Relaxed structures from a DFT study of these cases:
- the reaction C2H5O* + H2 → EtOH + H* at a full inhibitor layer of ethanol (bound by EtOH + OH* → C2H5O* + H2O; 3.4 per nm²) on amorphous SiO2 with 4.1 OH per nm²
- H2 adsorbed on a full inhibitor layer of ethanol (bound by EtOH + OH* → C2H5O* + H2O; 3.4 per nm²) on amorphous SiO2 with 4.1 OH per nm²

They can include metastable forms and reference structures, such as a clean host or a free molecule. Learned potentials proposed many of the starting structures, and made any amorphous part.

A slab (C10H32O60Si29), relaxed in r2SCAN+rVV10 with the first 34 atoms held:
131
Lattice="12.0481 0 0 -0.1842 12.0409 0 0 0 27.5" pbc="T T F"
H 6.495 8.504 6
H 1.397 2.37 6.221
H 5.891 4.253 6.189
H 11.44 11.547 6.235
O 0.269 11.591 6.618
O 0.771 2.226 6.933
O 8.161 3.645 7.092
H 10.633 4.226 7.212
Si 6.606 3.958 7.436
Si 6.571 8.685 7.449
Si 0.771 0.764 7.654
O 7.192 10.182 7.743
H 2.94 4.14 7.884
Si 9.444 3.98 8.027
O 5.941 2.668 8.148
O 7.549 7.546 8.092
O 5.076 8.57 8.086
O 2.237 0.405 8.21
O 6.488 5.182 8.481
O 9.145 0.083 8.704
O 11.695 0.874 8.784
O 9.067 5.368 8.81
O 3.884 10.753 8.875
O 9.703 2.679 8.951
Si 7.654 6.183 8.968
Si 7.948 10.878 9
Si 3.326 0.06 9.347
Si 10.2 1.178 9.301
Si 4.285 9.267 9.312
O 8.806 9.659 9.647
O 2.968 8.441 9.835
O 6.863 11.426 10.101
O 5.329 9.28 10.562
O 2.308 11.819 10.685
Si 3.01 4.293 9.33
O 3.006 5.89 9.462
O 4.467 1.165 9.659
Si 5.359 2.515 9.66
O 4.378 3.746 9.989
O 1.802 3.592 10.157
O 7.301 6.464 10.512
Si 2.854 7.021 10.571
O 6.538 2.625 10.772
O 10.341 1.093 10.903
Si 9.185 9.479 11.221
O 1.411 6.793 11.283
O 10.667 10.015 11.51
O 11.73 3.271 11.562
O 4.137 7.027 11.577
Si 1.297 3.308 11.672
O 9.009 7.964 11.734
Si 7.094 11.491 11.716
O 9.038 3.17 11.754
Si 10.446 2.358 11.924
Si 4.981 8.391 11.913
Si 7.596 2.455 11.986
Si 7.677 7.064 11.955
Si 2.002 0.282 12.136
O 7.921 0.875 12.081
O 8.158 10.356 12.097
O 1.958 1.917 12.226
O 0.32 11.805 12.365
O 6.413 7.943 12.517
O 1.704 4.574 12.645
Si 1.179 6.121 12.744
O 5.847 11.3 12.734
Si 11.392 10.616 12.821
O 3.997 9.235 12.878
O 8.004 5.9 13.004
O 2.748 11.605 13.261
O 10.728 1.813 13.406
O 11.721 6.129 13.352
O 0.208 9.364 13.385
O 7.047 2.865 13.455
O 1.943 7.185 13.728
O 10.343 11.269 13.889
Si 3.379 10.274 13.955
Si 1.142 8.474 14.364
Si 5.94 11.371 14.389
Si 10.229 0.729 14.5
Si 8.523 5.706 14.528
O 9.211 4.235 14.604
H 5.569 6.523 14.57
H 8.109 8.835 14.565
Si 7.322 1.99 14.815
H 5.805 4.784 14.805
O 6.157 0.863 14.853
O 8.717 1.15 14.863
Si 11.273 6.497 14.896
O 9.693 6.794 14.904
O 2.285 9.492 14.883
O 4.563 10.723 14.942
O 7.222 10.627 14.992
H 0.793 0.042 15.15
H 9.925 4.153 15.252
C 5.925 5.762 15.274
H 6.488 8.702 15.268
C 7.434 9.251 15.316
H 1.161 4.153 15.392
O 0.105 7.781 15.414
O 7.313 6.008 15.548
O 11.073 0.884 15.874
O 11.516 5.234 15.891
C 0.296 0.263 16.102
O 7.12 2.956 16.085
C 0.762 4.717 16.242
H 1.438 5.555 16.447
H 4.093 5.676 16.377
H 11.408 10.304 16.393
H 0.917 0.995 16.623
C 5.156 5.832 16.569
C 8.043 9.158 16.694
H 8.989 9.702 16.724
H 8.228 8.114 16.945
C -0.047 11.048 16.927
H 5.284 6.807 17.043
H 0.93 10.615 17.148
H 9.563 2.574 17.237
H 11.981 3.009 17.242
H 5.505 5.06 17.256
C 7.418 2.54 17.421
H 7.372 9.589 17.439
H 7.36 1.447 17.5
C 0.615 3.833 17.456
H 1.585 3.42 17.738
H 8.84 4.121 17.738
C 8.782 3.036 17.844
H 11.498 11.277 17.868
H 6.635 2.957 18.06
H 0.22 4.403 18.298
H 8.97 2.779 18.889

A slab (C10H34O60Si29), relaxed in r2SCAN+rVV10 with the first 34 atoms held:
133
Lattice="12.0481 0 0 -0.1842 12.0409 0 0 0 27.5" pbc="T T F"
H 6.495 8.504 6
H 1.397 2.37 6.221
H 5.891 4.253 6.189
H 11.44 11.547 6.235
O 0.269 11.591 6.618
O 0.771 2.226 6.933
O 8.161 3.645 7.092
H 10.633 4.226 7.212
Si 6.606 3.958 7.436
Si 6.571 8.685 7.449
Si 0.771 0.764 7.654
O 7.192 10.182 7.743
H 2.94 4.14 7.884
Si 9.444 3.98 8.027
O 5.941 2.668 8.148
O 7.549 7.546 8.092
O 5.076 8.57 8.086
O 2.237 0.405 8.21
O 6.488 5.182 8.481
O 9.145 0.083 8.704
O 11.695 0.874 8.784
O 9.067 5.368 8.81
O 3.884 10.753 8.875
O 9.703 2.679 8.951
Si 7.654 6.183 8.968
Si 7.948 10.878 9
Si 3.326 0.06 9.347
Si 10.2 1.178 9.301
Si 4.285 9.267 9.312
O 8.806 9.659 9.647
O 2.968 8.441 9.835
O 6.863 11.426 10.101
O 5.329 9.28 10.562
O 2.308 11.819 10.685
Si 3.01 4.292 9.329
O 3.009 5.889 9.459
O 4.467 1.164 9.659
Si 5.359 2.515 9.659
O 4.377 3.744 9.99
O 1.8 3.588 10.151
O 7.302 6.463 10.513
Si 2.855 7.02 10.568
O 6.539 2.625 10.769
O 10.342 1.095 10.904
Si 9.185 9.481 11.222
O 1.409 6.789 11.274
O 10.664 10.019 11.518
O 11.729 3.275 11.561
O 4.137 7.026 11.575
Si 1.296 3.307 11.666
O 9.009 7.965 11.734
Si 7.092 11.491 11.717
O 9.036 3.171 11.755
Si 10.445 2.362 11.923
Si 4.98 8.39 11.912
Si 7.593 2.455 11.986
Si 7.677 7.065 11.955
Si 2.003 0.278 12.137
O 7.92 0.875 12.081
O 8.156 10.356 12.098
O 1.953 1.915 12.223
O 0.324 11.797 12.373
O 6.412 7.943 12.517
O 1.713 4.572 12.637
Si 1.182 6.118 12.736
O 5.845 11.3 12.733
Si 11.387 10.615 12.832
O 3.996 9.233 12.876
O 8.008 5.905 13.006
O 11.725 6.114 13.349
O 2.751 11.604 13.262
O 10.729 1.819 13.406
O 0.19 9.358 13.404
O 7.037 2.863 13.451
O 1.944 7.186 13.715
O 10.343 11.278 13.899
Si 3.377 10.27 13.956
Si 1.139 8.465 14.367
Si 5.937 11.369 14.389
Si 10.225 0.741 14.503
Si 8.52 5.706 14.532
H 8.116 8.851 14.539
H 3.433 3.112 14.597
O 9.194 4.228 14.604
H 5.565 6.551 14.585
Si 7.314 1.992 14.813
H 5.81 4.807 14.76
O 6.151 0.862 14.852
O 8.711 1.157 14.86
Si 11.279 6.47 14.896
O 9.702 6.78 14.917
O 2.282 9.486 14.88
O 4.563 10.717 14.942
H 3.935 2.726 14.987
O 7.223 10.634 14.992
H 0.813 0.153 15.14
H 0.742 3.694 15.237
H 9.905 4.149 15.257
C 5.922 5.769 15.263
H 6.519 8.702 15.292
C 7.46 9.261 15.311
O 0.117 7.749 15.418
O 7.309 6.016 15.549
H 1.55 5.181 15.767
O 11.061 0.913 15.879
O 11.517 5.189 15.87
C 0.724 4.494 15.986
C 0.309 0.342 16.097
O 7.106 2.958 16.083
H 4.084 5.643 16.352
H 11.497 10.354 16.371
H 0.901 1.094 16.624
C 5.147 5.789 16.556
C 8.113 9.178 16.669
H 9.052 9.733 16.669
H 8.318 8.136 16.915
C 0.02 11.113 16.909
H 5.274 6.745 17.068
H 1.014 10.713 17.116
H 9.588 2.659 17.189
H 5.488 4.99 17.215
C 7.448 2.564 17.416
C 0.852 3.937 17.381
H 7.459 9.601 17.434
H 7.426 1.471 17.507
H 1.797 3.399 17.482
H 0.033 3.246 17.589
H 8.828 4.191 17.685
C 8.805 3.106 17.805
H 11.564 11.312 17.856
H 6.668 2.964 18.069
H 0.828 4.74 18.119
H 9.02 2.868 18.849

A slab (C10H34O60Si29), relaxed in r2SCAN+rVV10 with the first 34 atoms held:
133
Lattice="12.0481 0 0 -0.1842 12.0409 0 0 0 27.5" pbc="T T F"
H 6.495 8.504 6
H 1.397 2.37 6.221
H 5.891 4.253 6.189
H 11.44 11.547 6.235
O 0.269 11.591 6.618
O 0.771 2.226 6.933
O 8.161 3.645 7.092
H 10.633 4.226 7.212
Si 6.606 3.958 7.436
Si 6.571 8.685 7.449
Si 0.771 0.764 7.654
O 7.192 10.182 7.743
H 2.94 4.14 7.884
Si 9.444 3.98 8.027
O 5.941 2.668 8.148
O 7.549 7.546 8.092
O 5.076 8.57 8.086
O 2.237 0.405 8.21
O 6.488 5.182 8.481
O 9.145 0.083 8.704
O 11.695 0.874 8.784
O 9.067 5.368 8.81
O 3.884 10.753 8.875
O 9.703 2.679 8.951
Si 7.654 6.183 8.968
Si 7.948 10.878 9
Si 3.326 0.06 9.347
Si 10.2 1.178 9.301
Si 4.285 9.267 9.312
O 8.806 9.659 9.647
O 2.968 8.441 9.835
O 6.863 11.426 10.101
O 5.329 9.28 10.562
O 2.308 11.819 10.685
Si 3.009 4.296 9.33
O 3.012 5.893 9.456
O 4.468 1.165 9.66
Si 5.359 2.516 9.66
O 4.375 3.744 9.989
O 1.798 3.606 10.162
O 7.303 6.468 10.511
Si 2.853 7.02 10.569
O 6.54 2.633 10.769
O 10.339 1.091 10.905
Si 9.193 9.482 11.216
O 1.406 6.79 11.272
O 10.68 10.016 11.484
O 11.728 3.268 11.566
O 4.134 7.025 11.578
Si 1.294 3.314 11.675
O 9.013 7.97 11.735
Si 7.097 11.49 11.716
O 9.041 3.166 11.765
Si 10.448 2.353 11.933
Si 4.98 8.388 11.913
Si 7.592 2.461 11.989
Si 7.684 7.066 11.953
Si 2.012 0.288 12.138
O 7.909 0.879 12.083
O 8.171 10.363 12.094
O 1.963 1.924 12.221
O 0.328 11.815 12.369
O 6.411 7.932 12.519
O 1.687 4.581 12.655
Si 1.163 6.131 12.737
O 5.854 11.282 12.734
Si 11.396 10.621 12.798
O 3.994 9.234 12.872
O 8.029 5.897 12.99
O 11.704 6.152 13.344
O 2.762 11.613 13.263
O 10.74 1.806 13.415
O 0.212 9.373 13.367
O 7.038 2.878 13.454
O 1.934 7.196 13.715
O 10.323 11.26 13.849
Si 3.389 10.276 13.955
H 3.655 3.329 14.217
H 5.739 5.569 14.171
Si 1.139 8.488 14.354
Si 5.956 11.37 14.389
Si 10.216 0.71 14.487
H 4.163 2.846 14.467
Si 8.514 5.704 14.527
O 9.21 4.237 14.612
O 6.142 0.87 14.838
O 8.71 1.161 14.835
Si 7.315 1.992 14.806
H 7.077 8.639 14.769
H 8.718 9.287 14.777
Si 11.264 6.513 14.893
O 9.68 6.792 14.922
O 2.284 9.502 14.878
O 4.585 10.704 14.939
O 7.269 10.695 14.993
H 0.782 2.988 15.225
C 5.894 5.699 15.247
C 7.733 9.369 15.243
H 9.917 4.147 15.265
H 5.188 7.747 15.275
H 0.522 11.824 15.291
O 0.094 7.803 15.401
O 7.273 6.014 15.507
H 1.575 5.325 15.595
H 3.96 6.532 15.624
H 5.676 4.748 15.732
C 5.007 6.798 15.783
O 11.029 0.797 15.882
O 11.553 5.256 15.882
O 7.134 2.943 16.091
C 0.141 0.022 16.2
C 0.948 3.368 16.235
C 0.838 4.869 16.267
H 10.991 10.163 16.332
H 1.942 3.056 16.562
C 7.815 9.137 16.733
H 0.784 0.657 16.814
H 0.201 2.92 16.891
H 5.174 6.944 16.852
H 8.213 8.141 16.93
C 11.623 10.806 16.946
H 9.604 2.554 17.208
H 6.824 9.21 17.185
H 8.465 9.881 17.197
H 0.468 10.243 17.223
H 1.02 5.263 17.27
C 7.458 2.528 17.421
H 7.399 1.436 17.503
H 8.89 4.107 17.707
C 8.831 3.023 17.82
H 11.076 11.06 17.856
H 6.689 2.951 18.073
H 9.029 2.773 18.864

A slab (C10H32O60Si29), relaxed in r2SCAN+rVV10 with the first 34 atoms held:
131
Lattice="12.0481 0 0 -0.1842 12.0409 0 0 0 27.5" pbc="T T F"
H 6.495 8.504 6
H 1.397 2.37 6.221
H 5.891 4.253 6.189
H 11.44 11.547 6.235
O 0.269 11.591 6.618
O 0.771 2.226 6.933
O 8.161 3.645 7.092
H 10.633 4.226 7.212
Si 6.606 3.958 7.436
Si 6.571 8.685 7.449
Si 0.771 0.764 7.654
O 7.192 10.182 7.743
H 2.94 4.14 7.884
Si 9.444 3.98 8.027
O 5.941 2.668 8.148
O 7.549 7.546 8.092
O 5.076 8.57 8.086
O 2.237 0.405 8.21
O 6.488 5.182 8.481
O 9.145 0.083 8.704
O 11.695 0.874 8.784
O 9.067 5.368 8.81
O 3.884 10.753 8.875
O 9.703 2.679 8.951
Si 7.654 6.183 8.968
Si 7.948 10.878 9
Si 3.326 0.06 9.347
Si 10.2 1.178 9.301
Si 4.285 9.267 9.312
O 8.806 9.659 9.647
O 2.968 8.441 9.835
O 6.863 11.426 10.101
O 5.329 9.28 10.562
O 2.308 11.819 10.685
Si 3.011 4.292 9.33
O 3.006 5.888 9.461
O 4.467 1.165 9.66
Si 5.36 2.515 9.66
O 4.379 3.745 9.989
O 1.803 3.586 10.153
O 7.302 6.462 10.513
Si 2.853 7.02 10.57
O 6.539 2.623 10.77
O 10.342 1.094 10.904
Si 9.185 9.48 11.222
O 1.409 6.792 11.279
O 10.665 10.016 11.517
O 11.731 3.273 11.563
O 4.137 7.026 11.576
Si 1.298 3.306 11.669
O 9.009 7.964 11.734
Si 7.093 11.492 11.717
O 9.038 3.171 11.755
Si 10.446 2.361 11.924
Si 4.98 8.39 11.912
Si 7.595 2.455 11.986
Si 7.677 7.065 11.955
Si 2.002 0.278 12.137
O 7.923 0.875 12.08
O 8.156 10.355 12.097
O 1.955 1.914 12.227
O 0.322 11.798 12.372
O 6.412 7.943 12.516
O 1.712 4.573 12.638
Si 1.182 6.118 12.739
O 5.844 11.304 12.732
Si 11.388 10.615 12.83
O 3.997 9.234 12.877
O 8.004 5.905 13.008
O 2.749 11.603 13.262
O 10.728 1.817 13.407
O 11.726 6.116 13.352
O 0.194 9.359 13.403
O 7.04 2.864 13.452
O 1.945 7.186 13.719
O 10.341 11.275 13.895
Si 3.378 10.27 13.957
Si 1.14 8.467 14.369
Si 5.937 11.372 14.389
Si 10.225 0.737 14.502
Si 8.521 5.704 14.532
H 5.599 6.494 14.506
O 9.199 4.229 14.604
H 8.122 8.847 14.553
Si 7.315 1.993 14.814
O 6.152 0.864 14.855
O 8.711 1.156 14.861
H 5.771 4.777 14.909
Si 11.277 6.476 14.897
O 9.699 6.782 14.914
O 2.283 9.488 14.883
O 4.563 10.72 14.942
O 7.223 10.631 14.988
H 0.803 0.098 15.162
H 0.866 3.816 15.257
H 9.911 4.147 15.254
C 5.92 5.792 15.283
H 6.505 8.7 15.261
C 7.446 9.257 15.308
O 0.115 7.755 15.419
O 7.313 6.011 15.554
O 11.062 0.902 15.878
O 11.513 5.2 15.879
H 1.54 5.29 15.982
C 0.29 0.294 16.112
O 7.109 2.966 16.079
C 0.735 4.549 16.061
H 4.074 5.891 16.363
H 11.421 10.322 16.357
C 5.142 6.012 16.556
H 0.892 1.026 16.655
C 8.062 9.166 16.683
H 9.005 9.716 16.71
H 5.311 7.019 16.943
H 8.255 8.123 16.933
C -0.047 11.061 16.912
H 0.933 10.634 17.133
H 9.554 2.542 17.227
H 5.444 5.292 17.318
C 7.408 2.581 17.423
C 0.753 3.882 17.413
H 7.391 9.593 17.431
H 7.316 1.494 17.536
H -0.048 3.144 17.48
H 1.708 3.376 17.567
H 8.882 4.126 17.683
C 8.791 3.047 17.822
H 11.486 11.266 17.851
H 6.645 3.043 18.055
H 0.618 4.619 18.206
H 8.976 2.818 18.874

A slab (C8H28O59Si29), relaxed in r2SCAN+rVV10 with the first 34 atoms held:
124
Lattice="12.0481 0 0 -0.1842 12.0409 0 0 0 27.5" pbc="T T F"
H 6.495 8.504 6
H 1.397 2.37 6.221
H 5.891 4.253 6.189
H 11.44 11.547 6.235
O 0.269 11.591 6.618
O 0.771 2.226 6.933
O 8.161 3.645 7.092
H 10.633 4.226 7.212
Si 6.606 3.958 7.436
Si 6.571 8.685 7.449
Si 0.771 0.764 7.654
O 7.192 10.182 7.743
H 2.94 4.14 7.884
Si 9.444 3.98 8.027
O 5.941 2.668 8.148
O 7.549 7.546 8.092
O 5.076 8.57 8.086
O 2.237 0.405 8.21
O 6.488 5.182 8.481
O 9.145 0.083 8.704
O 11.695 0.874 8.784
O 9.067 5.368 8.81
O 3.884 10.753 8.875
O 9.703 2.679 8.951
Si 7.654 6.183 8.968
Si 7.948 10.878 9
Si 3.326 0.06 9.347
Si 10.2 1.178 9.301
Si 4.285 9.267 9.312
O 8.806 9.659 9.647
O 2.968 8.441 9.835
O 6.863 11.426 10.101
O 5.329 9.28 10.562
O 2.308 11.819 10.685
Si 3.01 4.294 9.33
O 3.008 5.89 9.46
O 4.468 1.164 9.659
Si 5.359 2.515 9.659
O 4.377 3.745 9.989
O 1.8 3.593 10.154
O 7.303 6.463 10.513
Si 2.856 7.021 10.57
O 6.538 2.625 10.771
O 10.342 1.094 10.904
Si 9.189 9.48 11.22
O 1.412 6.794 11.28
O 10.67 10.017 11.504
O 11.73 3.272 11.563
O 4.139 7.026 11.576
Si 1.297 3.308 11.67
O 9.011 7.964 11.734
Si 7.095 11.488 11.716
O 9.038 3.169 11.755
Si 10.447 2.36 11.924
Si 4.98 8.391 11.913
Si 7.595 2.453 11.985
Si 7.678 7.065 11.955
Si 2.005 0.281 12.138
O 7.921 0.873 12.08
O 8.162 10.355 12.097
O 1.958 1.917 12.223
O 0.323 11.804 12.373
O 6.414 7.943 12.516
O 1.703 4.575 12.642
Si 1.178 6.123 12.74
O 5.85 11.294 12.734
Si 11.397 10.609 12.819
O 3.995 9.232 12.877
O 8.007 5.902 13.005
O 11.718 6.135 13.345
O 2.756 11.606 13.258
O 10.728 1.816 13.41
O 0.213 9.353 13.37
O 7.047 2.86 13.455
O 1.944 7.18 13.73
O 10.341 11.255 13.886
Si 3.377 10.272 13.956
Si 1.143 8.473 14.361
Si 5.94 11.362 14.39
Si 10.232 0.718 14.491
Si 8.527 5.696 14.527
H 5.594 6.504 14.531
H 8.09 8.826 14.539
O 9.22 4.227 14.599
Si 7.318 1.98 14.812
H 5.791 4.769 14.826
O 6.153 0.855 14.852
O 8.713 1.137 14.861
Si 11.278 6.498 14.892
O 9.696 6.78 14.914
O 2.282 9.492 14.881
O 4.565 10.712 14.942
O 7.223 10.622 14.996
H 9.958 4.161 15.221
H 1.324 4.418 15.297
C 5.925 5.761 15.264
H 6.489 8.7 15.289
C 7.439 9.244 15.311
O 0.103 7.785 15.411
O 7.314 5.986 15.549
H 11.033 0.84 15.717
O 11.548 5.226 15.873
O 7.122 2.952 16.079
C 0.823 4.767 16.207
H 4.076 5.753 16.342
C 5.141 5.889 16.545
H 1.394 5.609 16.613
C 8.088 9.145 16.67
H 9.048 9.665 16.669
H 0.164 2.807 16.796
H 8.258 8.098 16.919
H 5.284 6.875 16.99
H 9.586 2.745 17.225
C 0.717 3.65 17.213
H 5.46 5.132 17.263
C 7.446 2.568 17.417
H 7.448 9.592 17.432
H 7.458 1.475 17.509
H 1.714 3.3 17.486
H 8.764 4.242 17.707
C 8.776 3.158 17.831
H 6.642 2.942 18.055
H 0.207 3.991 18.115
H 8.984 2.927 18.878
